Relaxed structures: amorphous SiO2/HfO2 with an oxide layer of 50% Ge and 50% Tb

Each slab has the added oxide between SiO2 below and HfO2 above. Learned potentials melted, quenched and relaxed it. DFT then relaxed only its middle, for up to 12 steps.

A slab (Ge4Hf24O110Si24Tb4), relaxed in r2SCAN:
166
Lattice="10.5 0 0 0 10.5 0 0 0 29" pbc="T T F"
O 0.493 5.216 5.027
O 2.573 7.153 5.215
O 10.473 7.84 5.47
O 10.097 2.412 5.631
Si 1.056 6.641 5.653
O 5.292 7.533 5.735
O 3.752 9.564 5.767
O 7.954 8.522 5.88
Si 0.107 3.94 6.019
O 7.368 5.939 6.095
Si 3.743 7.962 6.067
O 5.491 1.182 6.234
Si 6.806 7.455 6.351
Si 9.496 8.738 6.422
O 10.063 10.273 6.357
O 2.925 1.389 6.506
Si 4.159 0.345 6.659
Si 9.605 1.288 6.739
O 1.523 3.655 6.723
O 8.011 1.134 6.767
O 6.892 3.44 6.887
O 9.396 4.462 6.957
Si 7.82 4.749 7.12
Si 6.64 1.864 7.165
O 1.114 6.364 7.245
Si 2.595 2.684 7.397
O 3.295 7.754 7.632
O 3.906 3.559 7.716
O 6.683 7.696 7.962
O 9.544 8.254 7.983
O 10.08 1.79 8.233
O 5.128 5.672 8.184
O 4.412 10.347 8.196
Si 2.109 6.927 8.377
O 7.615 5.301 8.639
O 6.284 1.548 8.73
O 2.072 2.208 8.833
Si 4.027 4.717 8.837
Si 6.416 6.373 8.847
O 2.686 5.596 9.049
Si 5.441 0.291 9.381
O 1.145 7.706 9.415
Si 0.691 1.758 9.489
Si 10.031 8.043 9.488
O 6.502 9.691 10.01
O 1.31 0.372 10.136
O 4.313 4.365 10.388
O 9.15 6.993 10.353
O 9.852 9.395 10.359
O 10.42 2.65 10.548
O 6.214 6.477 10.46
O 4.922 0.666 10.903
O 7.109 3.944 11.126
Tb 8.426 2.338 11.232
Si 0.592 9.949 11.248
Si 6.655 5.38 11.602
Si 6.161 10.223 11.582
Si 3.736 4.898 11.818
O 1.449 8.725 11.908
O 2.797 6.226 11.958
Si 9.156 6.954 12.008
O 7.407 0.633 12.17
O 10.481 0.563 12.274
O 0.162 6.376 12.297
O 3.082 3.564 12.439
O 7.893 5.995 12.46
O 5.237 5.22 12.603
Si 1.553 7.187 12.554
O 8.978 8.32 12.809
O 5.957 9.184 12.767
O 9.411 2.723 13.358
Si 0.038 1.45 13.633
Si 3.004 2.657 13.787
O 1.453 2.159 13.944
O 4.026 1.469 14.044
Tb 7.79 9.574 13.98
O 1.737 7.393 14.126
O 6.923 3.74 14.418
Ge 8.658 3.763 14.635
O 9.935 0.418 14.679
O 3.476 3.861 14.87
Hf 5.324 4.836 14.867
O 9.252 5.34 15.039
O 4.383 6.74 15.073
O 6.697 6.122 15.702
O 6.175 9.007 15.654
Tb 4.041 0.379 15.935
Hf 2.53 7.468 15.918
O 2.39 9.544 15.853
O 8.709 8.229 15.997
O 9.174 2.916 16.064
Ge 5.592 7.458 16.22
O 1.945 5.661 16.377
Tb 0.137 9.671 16.369
O 8.254 0.328 16.51
Hf 8.579 6.351 16.546
O 2.784 2.022 16.779
Hf 2.829 4.064 16.893
O 4.896 4.581 16.945
Ge 8.204 1.969 17.139
O 6.516 2.414 17.171
O 4.204 7.717 17.399
O 1.214 7.969 17.428
Hf 7.404 9.39 17.594
O 5.535 10.387 17.618
O 1.013 3.661 17.937
O 6.604 7.424 17.899
O 0.459 0.566 17.989
O 9.848 6.13 18.027
O 7.947 4.561 18.268
O 9.319 8.964 18.419
Hf 6.105 3.901 18.48
Hf 1.872 1.782 18.613
O 9 2.209 18.692
O 3.458 3.634 18.971
O 3.375 0.651 19.127
Hf 10.02 4.202 19.098
Hf 0.378 7.538 19.119
O 7.573 0.101 19.233
Hf 4.872 7.447 19.28
Hf 5.295 0.58 19.437
Hf 9.597 0.279 19.532
O 3.003 6.528 19.561
O 5.483 5.542 19.917
O 5.867 2.485 19.955
O 5.501 9.137 20.03
O 0.561 2.34 20.089
O 0.496 5.712 20.083
O 0.575 9.358 20.106
Ge 3.66 4.867 20.166
O 4.447 0.577 21.67
O 9.697 0.574 21.666
O 4.447 4.08 21.672
O 9.698 4.075 21.662
O 4.446 7.576 21.672
O 9.696 7.574 21.663
O 1.727 0.573 21.869
O 6.976 0.573 21.856
O 1.728 4.072 21.866
O 6.977 4.073 21.857
O 1.727 7.575 21.867
O 6.973 7.571 21.864
Hf 5.862 2.322 22.147
Hf 0.615 5.823 22.148
Hf 5.862 9.323 22.15
Hf 0.614 2.322 22.151
Hf 5.86 5.821 22.155
Hf 0.613 9.322 22.151
Hf 8.448 0.571 23.248
Hf 8.45 4.07 23.247
Hf 8.451 7.569 23.249
Hf 3.201 0.573 23.257
Hf 3.199 4.073 23.258
Hf 3.199 7.573 23.259
O 4.497 2.326 23.624
O 9.745 2.325 23.622
O 4.497 5.824 23.634
O 9.746 5.82 23.619
O 4.498 9.325 23.628
O 9.746 9.319 23.622
O 2.054 2.323 23.683
O 7.303 2.32 23.671
O 2.054 5.823 23.678
O 7.304 5.819 23.677
O 2.055 9.323 23.682
O 7.305 9.324 23.672

A slab (Ge4Hf24O110Si24Tb4), relaxed in r2SCAN:
166
Lattice="10.5 0 0 0 10.5 0 0 0 29" pbc="T T F"
O 1.396 0.926 5.113
O 4.021 1.155 5.154
O 2.792 8.955 5.159
O 6.609 2.054 5.308
O 0.823 3.657 5.418
Si 2.76 0.124 5.573
O 9.337 1.757 5.56
O 4.261 6.503 5.609
O 4.731 3.863 5.683
Si 0.438 2.083 5.803
Si 5.057 2.26 5.84
O 1.676 6.366 6.007
Si 2.963 7.455 5.99
O 9.622 5.495 6.219
Si 7.914 2.068 6.313
Si 0.707 5.04 6.356
Si 5.08 5.308 6.408
O 6.716 5.609 6.42
O 8.079 3.522 7.017
Si 8.201 5.135 6.989
O 2.84 0.066 7.192
O 0.707 1.94 7.385
O 7.493 1.018 7.504
O 5.08 1.998 7.453
O 3.342 8.028 7.467
O 5.368 9.921 7.767
O 1.086 4.467 7.869
O 4.499 5.243 7.937
Si 3.788 9.513 7.96
Si 6.01 0.874 8.182
O 8.447 5.785 8.446
Si 0.792 3.009 8.588
O 9.817 2.895 9.289
O 9.167 8.137 9.348
Si 5.08 5.245 9.436
O 6.206 4.053 9.617
O 3.535 9.605 9.576
O 6.066 1.28 9.72
O 1.901 2.647 9.661
O 5.585 6.767 9.656
Si 8.965 6.558 9.791
O 8.908 0.382 9.917
Si 8.665 9.328 10.356
Si 9.277 1.893 10.45
Si 6.37 2.676 10.489
O 3.936 4.878 10.553
O 10.262 6.073 10.701
O 7.086 8.939 10.675
O 7.775 6.462 10.889
Si 6.443 7.402 10.892
O 7.895 2.534 11.049
Si 1.652 2.101 11.175
Si 3.365 9.934 11.169
O 2.474 0.773 11.321
O 0.062 1.872 11.486
O 5.157 2.729 11.578
Si 3.933 3.783 11.738
O 9.588 9.202 11.675
O 2.306 8.861 11.818
O 2.456 3.215 12.053
O 4.668 10.031 12.064
O 5.585 7.355 12.226
Si 0.011 6.052 12.339
O 1.466 6.751 12.862
O 10.441 4.613 13.007
O 9.431 7.007 13.117
O 4.358 4.46 13.175
Si 1.754 8.35 13.221
Si 9.395 8.63 13.188
Tb 5.916 9.064 13.552
O 8.068 9.184 13.842
O 0.389 9.036 13.868
O 6.728 3.032 14.141
Tb 3.798 6.284 14.334
O 2.947 8.377 14.364
O 4.04 2.004 14.512
Ge 5.07 3.408 14.467
O 5.821 7.143 14.802
O 1.135 2.347 15.027
Tb 0.091 4.248 15.064
O 1.988 5.373 15.5
Ge 2.685 1.834 15.61
O 9.12 2.565 15.642
Ge 7.534 3.219 15.73
O 4.913 4.674 15.684
O 2.235 0.157 15.9
O 7.831 4.965 15.926
O 5.319 9.719 15.959
Tb 10.266 0.698 16.128
O 8.303 10.319 16.33
Hf 6.261 6.201 16.439
Hf 3.366 9.033 16.455
O 6.303 2.482 16.74
O 4.066 6.995 16.663
Ge 6.835 9.681 16.895
O 1.632 7.952 17.018
O 3.158 2.65 17.079
Hf 2.352 6.037 17.33
O 6.845 7.945 17.489
O 0.385 2.138 17.882
O 0.804 4.847 18.201
O 6.184 4.979 18.199
Hf 5.19 3.179 18.262
O 0.129 10.179 18.333
O 3.259 9.677 18.352
O 3.523 4.656 18.515
O 6.657 10.241 18.572
Hf 2.033 3.092 18.825
Hf 1.268 8.579 18.989
Si 0.085 1.096 19.147
O 2.585 6.987 19.246
O 3.842 2.051 19.421
O 6.608 2.54 19.508
O 8.008 6.684 19.622
O 0.005 7.311 19.706
Hf 6.837 8.278 19.654
O 9.173 1.391 19.825
O 1.451 1.459 19.98
Hf 3.495 0.185 20.112
Hf 6.976 5.092 20.089
Hf 10.442 5.435 20.053
Hf 7.345 0.805 20.184
O 5.443 6.872 20.186
Hf 3.779 5.802 20.258
O 5.124 4.296 20.635
O 8.812 4.327 20.55
O 1.731 4.403 20.553
O 8.211 9.41 20.557
O 1.935 9.458 20.632
O 5.256 9.745 20.602
O 3.474 0.294 22.254
O 6.963 0.294 22.255
O 10.464 0.294 22.252
O 3.472 5.543 22.253
O 6.966 5.544 22.253
O 10.468 5.545 22.252
O 3.47 3.013 22.443
O 6.972 3.014 22.445
O 10.468 3.014 22.441
O 3.467 8.264 22.452
O 6.962 8.263 22.454
O 10.464 8.265 22.455
Hf 1.72 4.128 22.73
Hf 5.22 4.13 22.73
Hf 8.719 4.128 22.731
Hf 1.716 9.376 22.736
Hf 5.215 9.381 22.741
Hf 8.712 9.377 22.738
Hf 3.468 1.542 23.837
Hf 6.968 1.542 23.839
Hf 10.466 1.541 23.835
Hf 3.466 6.788 23.841
Hf 6.962 6.788 23.843
Hf 10.464 6.787 23.841
O 1.716 0.242 24.208
O 5.216 0.246 24.218
O 8.713 0.242 24.211
O 1.716 5.489 24.208
O 5.217 5.491 24.212
O 8.716 5.491 24.21
O 1.717 2.684 24.255
O 5.218 2.688 24.256
O 8.72 2.686 24.261
O 1.716 7.931 24.264
O 5.213 7.935 24.27
O 8.712 7.932 24.266

A slab (Ge4Hf24O110Si24Tb4), relaxed in r2SCAN:
166
Lattice="10.5 0 0 0 10.5 0 0 0 29" pbc="T T F"
O 1.267 0.123 5.184
O 0.49 7.967 5.289
O 6.557 0.323 5.379
O 2.345 2.781 5.356
O 9.202 10.196 5.425
O 3.813 0.568 5.496
O 9.549 5.747 5.677
Si 2.338 1.19 5.814
O 1.743 5.409 5.841
O 5.148 8.707 5.785
Si 0.176 9.542 5.756
O 7.135 4.186 6.002
Si 5.132 10.328 6.041
O 4.388 4.452 6.069
Si 0.481 6.482 6.074
O 7.004 6.656 6.098
Si 2.765 4.144 6.211
Si 7.849 10.387 6.309
Si 8.097 5.47 6.378
Si 6.256 7.944 6.716
Si 5.749 4.013 6.893
O 7.51 8.94 6.98
O 1.971 1.234 7.397
O 5.652 2.505 7.447
O 0.181 9.492 7.37
O 7.8 0.941 7.571
O 0.517 6.892 7.648
O 5.297 0.058 7.667
O 2.685 3.723 7.782
O 8.501 5.274 7.953
O 5.387 7.601 8.047
Si 6.307 1.23 8.218
O 5.978 4.854 8.283
Si 0.326 8.301 8.439
Si 2.272 2.344 8.527
O 3.71 1.835 9.029
Si 7.307 5.45 9.043
O 7.395 7.075 9.261
O 1.723 8.366 9.34
Si 6.009 7.891 9.539
O 9.701 8.07 9.573
O 6.053 1.683 9.822
O 1.409 2.384 9.882
O 5.92 9.366 10.113
Si 4.63 2.406 10.189
O 4.481 3.996 10.448
O 7.36 4.8 10.474
O 2.935 6.297 10.786
Si 2.157 7.785 10.819
O 5.631 7.018 10.944
Si 9.739 7.251 10.985
O 9.501 5.667 11.19
Si 2.097 2.411 11.37
Si 3.6 4.972 11.432
O 3.66 1.747 11.469
O 0.727 7.499 11.61
O 3.095 8.821 11.578
O 7.928 3.029 11.82
O 2.266 3.998 11.774
O 8.372 7.897 11.78
Si 8.241 4.684 11.928
Tb 4.838 9.96 11.978
Si 6.785 7.193 12.078
O 9.679 10.078 12.143
O 7.073 0.487 12.352
O 0.977 1.945 12.383
O 4.358 5.045 12.836
O 7.175 5.823 12.805
Ge 8.108 9.572 12.829
O 6.432 8.531 12.931
Si 7.625 1.954 12.968
Ge 10.446 0.757 13.223
O 9.089 4.529 13.374
Tb 0.752 4.409 13.601
O 9.02 1.632 13.747
O 6.423 2.433 13.906
O 4.527 9.662 14.306
O 0.977 10.467 14.298
O 4.437 6.977 14.41
Si 4.338 5.347 14.464
O 8.19 9.532 14.56
O 0.607 2.894 14.987
O 2.887 4.876 15.036
O 10.455 5.89 14.975
Ge 3.625 8.357 15.082
O 5.693 4.742 15.204
Tb 8.103 5.674 15.277
O 1.899 8.018 15.373
Hf 6.374 9.33 15.641
Hf 5.854 2.674 15.804
O 7.164 7.593 16.047
O 6.723 0.805 16.111
O 3.996 2.69 16.138
Ge 0.685 6.901 16.131
Tb 0.272 9.916 16.225
Si 10.254 2.804 16.325
O 8.945 3.797 16.424
O 9.658 1.297 16.535
O 9.845 7.94 16.501
O 4.337 8.654 16.661
Hf 2.969 4.121 17.192
O 0.947 3.15 17.491
O 3.784 5.899 17.491
O 1.286 6.12 17.578
O 8.106 5.907 17.662
O 6.836 9.498 17.72
O 6.67 2.723 17.751
O 1.657 9.2 17.829
Hf 7.987 0.863 17.888
Hf 3.184 7.663 18.133
Hf 8.183 7.874 18.11
O 9.389 9.878 18.283
Hf 8.138 4.125 18.516
O 3.978 3.432 18.714
O 9.148 2.269 18.834
O 9.837 7.587 19.314
O 4.585 0.696 19.369
O 4.43 8.143 19.439
Hf 5.44 2.471 19.524
Hf 0.487 2.689 19.517
Hf 0.522 9.371 19.462
Hf 5.728 9.573 19.544
O 9.729 4.526 19.632
Hf 0.551 6.002 19.566
O 1.194 0.809 19.819
O 7.126 0.798 19.795
O 1.734 4.305 19.917
O 1.824 7.697 19.918
O 7.221 8.052 19.851
O 6.864 4.072 19.972
O 0.574 2.54 21.601
O 5.82 2.546 21.607
O 0.565 6.044 21.605
O 5.817 6.04 21.592
O 0.567 9.535 21.607
O 5.82 9.536 21.6
O 3.098 2.539 21.8
O 8.347 2.543 21.795
O 3.091 6.04 21.794
O 8.345 6.043 21.804
O 3.095 9.538 21.795
O 8.346 9.544 21.808
Hf 1.983 0.789 22.086
Hf 7.234 0.793 22.091
Hf 1.981 4.289 22.084
Hf 7.23 4.293 22.085
Hf 1.977 7.79 22.089
Hf 7.232 7.792 22.085
Hf 4.566 2.54 23.19
Hf 9.817 2.542 23.184
Hf 4.568 6.039 23.177
Hf 9.816 6.041 23.192
Hf 4.566 9.537 23.183
Hf 9.818 9.541 23.194
O 0.611 0.791 23.557
O 3.42 0.788 23.613
O 5.859 0.789 23.558
O 8.671 0.798 23.619
O 0.61 4.293 23.557
O 3.419 4.291 23.611
O 5.86 4.296 23.557
O 8.669 4.29 23.614
O 0.61 7.792 23.567
O 3.419 7.79 23.609
O 5.859 7.786 23.553
O 8.668 7.793 23.619

A slab (Ge4Hf24O110Si24Tb4), relaxed in r2SCAN:
166
Lattice="10.5 0 0 0 10.5 0 0 0 30" pbc="T T F"
O 7.506 3.908 5.447
O 5.923 6.235 5.637
O 10.264 2.8 5.725
Si 8.931 3.667 6.233
Si 6.281 4.722 6.208
O 4.933 3.802 6.28
O 3.517 6.931 6.266
O 5.306 8.948 6.279
O 1.143 0.468 6.355
O 2.437 2.69 6.361
O 9.44 5.187 6.543
Si 5.055 7.336 6.502
O 4.754 1.205 6.572
Si 0.943 2.064 6.64
O 1.452 8.335 6.761
Si 3.985 2.627 6.91
O 1.377 5.684 7.086
Si 4.836 10.209 7.237
Si 2.263 7.018 7.269
Si 1.723 9.815 7.34
O 8.547 2.899 7.616
O 6.855 5.044 7.698
O 3.308 9.922 7.665
Si 10.419 5.594 7.764
O 5.298 7.05 8.09
O 0.447 2.175 8.21
O 3.798 2.827 8.514
O 10.167 6.987 8.541
O 5.816 10.239 8.543
Si 6.586 6.3 8.682
O 7.691 7.498 8.747
Si 9.658 3 8.795
O 2.628 7.058 8.849
O 1.031 9.946 8.761
O 10.247 4.505 8.947
O 6.022 2.438 9.42
O 4.394 5.059 9.428
Si 9.066 7.557 9.548
Si 4.742 3.464 9.644
Si 5.993 0.821 9.763
O 9.348 9.088 9.823
Si 3.557 6.363 10.008
Si 0.202 9.873 10.116
O 8.877 2.749 10.185
O 6.758 5.6 10.162
O 7.42 0.539 10.454
O 4.697 0.516 10.735
O 10.176 0.778 10.661
O 4.545 7.491 10.69
O 8.984 6.757 10.936
Si 8.708 1.362 11.003
O 4.462 3.249 11.205
O 2.677 5.777 11.261
O 0.988 9.217 11.361
Si 7.647 6.016 11.49
Si 5.199 7.644 12.195
Ge 4.277 0.029 12.348
O 6.705 7.106 12.264
O 8.055 4.868 12.481
O 8.488 1.395 12.601
O 5.349 9.198 12.691
Si 4.605 3.147 12.78
Si 3.024 5.689 12.855
Si 1.226 9.668 12.904
O 2.828 9.842 12.965
O 4.226 6.746 13.141
O 4.278 1.566 13.256
O 3.486 4.193 13.329
O 0.563 0.57 13.375
O 5.961 3.33 13.61
O 1.759 6.059 13.759
O 0.733 8.482 13.876
Ge 9.556 1.216 14.005
Tb 7.9 4.245 14.477
Si 1.016 7.128 14.706
O 9.39 2.74 14.765
O 9.028 0.057 15.218
O 10.155 6.436 15.219
Tb 5.244 2.028 15.434
O 5.574 7.29 15.583
O 4.69 10.356 15.824
O 1.909 7.57 15.991
O 6.196 3.929 16.21
O 8.011 5.713 16.34
Ge 5.391 8.848 16.305
Si 9.596 5.965 16.701
O 3.608 2.371 16.772
O 6.793 1.461 16.87
Hf 5.92 5.785 16.885
Hf 8.301 0.298 17.013
O 10.304 4.564 17.107
O 3.733 5.605 17.137
O 6.973 9.12 17.103
Ge 2.88 7.114 17.354
O 4.036 8.465 17.491
O 9.891 7.167 17.766
Tb 3.509 0.299 17.943
O 9.102 1.877 18.186
Hf 3.486 3.552 18.34
Tb 7.019 3.09 18.422
O 6.484 6.688 18.54
O 5.313 4.544 18.707
Hf 10.424 3.434 18.825
O 1.439 9.889 18.805
O 8.838 9.889 18.804
O 2.121 1.977 18.949
O 1.746 4.481 18.897
O 2.042 7.204 18.888
O 5.462 10.2 18.888
O 8.717 4.426 19.117
O 4.686 2.154 19.229
Hf 10.441 8.475 19.214
Hf 6.753 8.599 19.262
O 8.429 7.724 20.007
O 7.188 1.961 20.308
Hf 5.395 5.894 20.34
Hf 1.569 0.681 20.394
Hf 8.812 0.782 20.395
O 10.425 1.984 20.446
Hf 1.739 5.823 20.396
O 5.292 7.816 20.375
Hf 5.429 0.82 20.502
Hf 8.892 5.893 20.51
O 0.211 7.131 20.648
O 3.49 0.069 20.813
O 3.587 5.025 20.849
O 0.098 4.644 20.864
O 10.454 9.914 20.935
O 7.084 9.974 20.946
O 7.068 5.044 20.994
O 1.805 0.724 22.599
O 5.306 0.728 22.599
O 8.806 0.723 22.6
O 1.804 5.972 22.583
O 5.301 5.976 22.582
O 8.808 5.972 22.586
O 1.805 3.442 22.784
O 5.306 3.447 22.786
O 8.809 3.442 22.782
O 1.804 8.697 22.79
O 5.306 8.701 22.794
O 8.804 8.697 22.79
Hf 0.057 4.559 23.065
Hf 3.555 4.558 23.064
Hf 7.058 4.559 23.062
Hf 0.055 9.811 23.082
Hf 3.555 9.811 23.081
Hf 7.056 9.812 23.083
Hf 1.805 1.974 24.181
Hf 5.307 1.976 24.181
Hf 8.807 1.977 24.18
Hf 1.804 7.218 24.172
Hf 5.304 7.219 24.172
Hf 8.805 7.22 24.173
O 0.058 5.923 24.542
O 3.553 5.922 24.54
O 7.053 5.924 24.536
O 0.058 0.677 24.558
O 3.556 0.677 24.556
O 7.056 0.679 24.558
O 0.055 3.121 24.599
O 3.554 3.12 24.597
O 7.059 3.121 24.596
O 0.053 8.364 24.603
O 3.553 8.363 24.601
O 7.056 8.365 24.605

A slab (Ge4Hf24O110Si24Tb4), relaxed in r2SCAN:
166
Lattice="10.5 0 0 0 10.5 0 0 0 29" pbc="T T F"
O 0.204 5.249 5.092
O 2.096 7.242 5.225
O 9.776 2.42 5.346
O 10 7.893 5.447
O 7.37 8.236 5.43
O 7.091 1.838 5.492
O 4.869 7.239 5.561
O 8.949 10.359 5.556
Si 0.604 6.722 5.712
Si 10.411 3.842 5.928
Si 8.625 1.405 5.978
Si 8.78 8.806 6.029
O 4.255 3.054 6.097
Si 3.409 7.758 6.07
O 3.461 9.398 6.094
Si 6.324 7.329 6.282
Si 5.748 2.313 6.38
O 1.421 3.504 6.511
O 7.015 5.874 6.472
O 9.135 4.276 6.841
O 5.224 0.851 6.901
Si 2.862 2.906 7.018
Si 3.783 0.12 7.125
O 2.651 1.291 7.088
O 6.499 3.457 7.252
Si 7.624 4.631 7.296
O 0.657 6.54 7.33
O 3.221 7.095 7.548
O 8.755 1.414 7.621
O 6.136 8.044 7.746
O 8.639 8.682 7.677
Si 1.826 6.92 8.371
O 3.176 3.6 8.477
Si 7.291 8.768 8.636
O 3.758 9.966 8.586
O 7.843 4.937 8.859
O 7.026 10.352 8.884
Si 8.116 1.01 9.102
O 1.793 8.312 9.247
O 2.101 5.79 9.472
O 7.517 2.381 9.635
Si 2.538 4.277 9.815
Si 3.043 9.223 9.804
Si 7.638 3.92 10.099
O 7.695 8.264 10.121
O 1.113 3.638 10.276
O 8.791 0.245 10.431
O 4.27 8.484 10.596
O 6.279 4.282 10.863
O 2.431 10.279 10.892
O 8.993 4.02 10.96
O 3.645 4.18 10.995
Si 7.983 9.5 11.182
Si 10.482 3.722 11.44
O 5.109 1.894 11.463
Si 5.032 3.483 11.575
O 6.47 9.736 11.843
Si 5.132 8.71 11.978
O 0.087 2.245 12.136
O 8.939 9.021 12.391
Si 2.604 10.077 12.483
O 0.253 4.874 12.56
O 5.368 7.339 12.697
O 1.549 8.902 12.862
O 4.173 9.767 12.871
O 5.209 3.715 13.189
O 2.34 0.883 13.389
Tb 5.755 1.352 13.466
Ge 1.143 2.11 13.503
O 2.142 6.308 13.596
O 7.897 1.473 13.802
O 2.075 3.556 13.757
Si 1.235 4.946 13.864
Tb 4.713 5.73 14.08
Ge 1.254 7.759 14.118
Ge 8.793 8.861 14.111
O 9.961 7.512 14.44
O 0.026 1.988 14.842
O 7.266 8.479 14.768
Si 8.981 1.268 14.959
O 9.461 10.197 14.991
O 0.499 5.137 15.264
O 3.545 4.806 15.602
O 6.507 5.628 15.578
O 5.742 1.926 15.731
O 4.432 7.437 15.654
O 1.659 8.275 15.671
Hf 6.319 7.479 16.227
O 4.624 9.947 16.209
O 3.15 2.229 16.262
O 8.617 1.96 16.369
Hf 9.725 6.324 16.441
Tb 7.034 3.644 16.648
Ge 4.471 1.111 16.652
Si 3.51 3.775 16.77
O 9.087 4.557 16.862
Hf 3.181 8.57 16.861
Tb 0.121 2.906 17.087
O 8.102 7.307 17.344
O 2.323 10.26 17.544
O 4.884 3.843 17.719
O 2.193 3.998 17.712
O 0.314 6.963 17.852
O 5.677 7.72 18.226
O 4.411 1.225 18.424
O 0.192 1.109 18.621
O 2.905 7.635 18.601
O 7.336 4.157 18.83
O 7.445 0.53 18.92
O 0.064 3.947 19.05
Hf 2.241 0.386 19.34
Hf 7.585 7.612 19.351
O 9.109 8.912 19.641
Hf 5.492 4.247 19.684
Hf 2.026 4.282 19.669
Hf 0.249 7.611 19.711
Hf 5.667 0.49 19.788
Hf 9.229 0.56 19.798
O 3.786 5.346 19.801
Hf 4.438 7.657 19.84
O 3.923 9.682 19.934
O 9.012 6.315 19.959
Hf 8.958 4.21 20.07
O 2.096 2.346 20.249
O 6.283 6.109 20.296
O 6.384 9.056 20.346
O 1.159 9.422 20.275
O 5.945 2.412 20.394
O 1.206 5.962 20.408
O 8.8 2.327 20.545
O 5.091 0.633 21.956
O 10.342 0.634 21.955
O 5.091 4.134 21.958
O 10.341 4.133 21.952
O 5.091 7.633 21.954
O 10.34 7.639 21.954
O 2.37 0.638 22.149
O 2.369 7.639 22.146
O 7.62 0.631 22.155
O 2.369 4.137 22.151
O 7.618 4.13 22.151
O 7.619 7.635 22.153
Hf 1.255 2.387 22.438
Hf 6.504 2.381 22.441
Hf 1.255 5.888 22.435
Hf 6.505 5.882 22.44
Hf 1.252 9.388 22.436
Hf 6.504 9.383 22.441
Hf 3.838 0.634 23.541
Hf 9.092 0.632 23.543
Hf 3.841 4.135 23.542
Hf 9.092 4.132 23.538
Hf 3.839 7.636 23.538
Hf 9.091 7.635 23.541
O 5.135 2.383 23.915
O 10.386 2.386 23.911
O 5.137 5.887 23.914
O 10.387 5.887 23.908
O 5.13 9.383 23.908
O 10.383 9.388 23.91
O 2.693 2.387 23.966
O 7.945 2.384 23.968
O 2.695 5.888 23.962
O 7.947 5.882 23.963
O 2.688 9.387 23.965
O 7.94 9.384 23.973
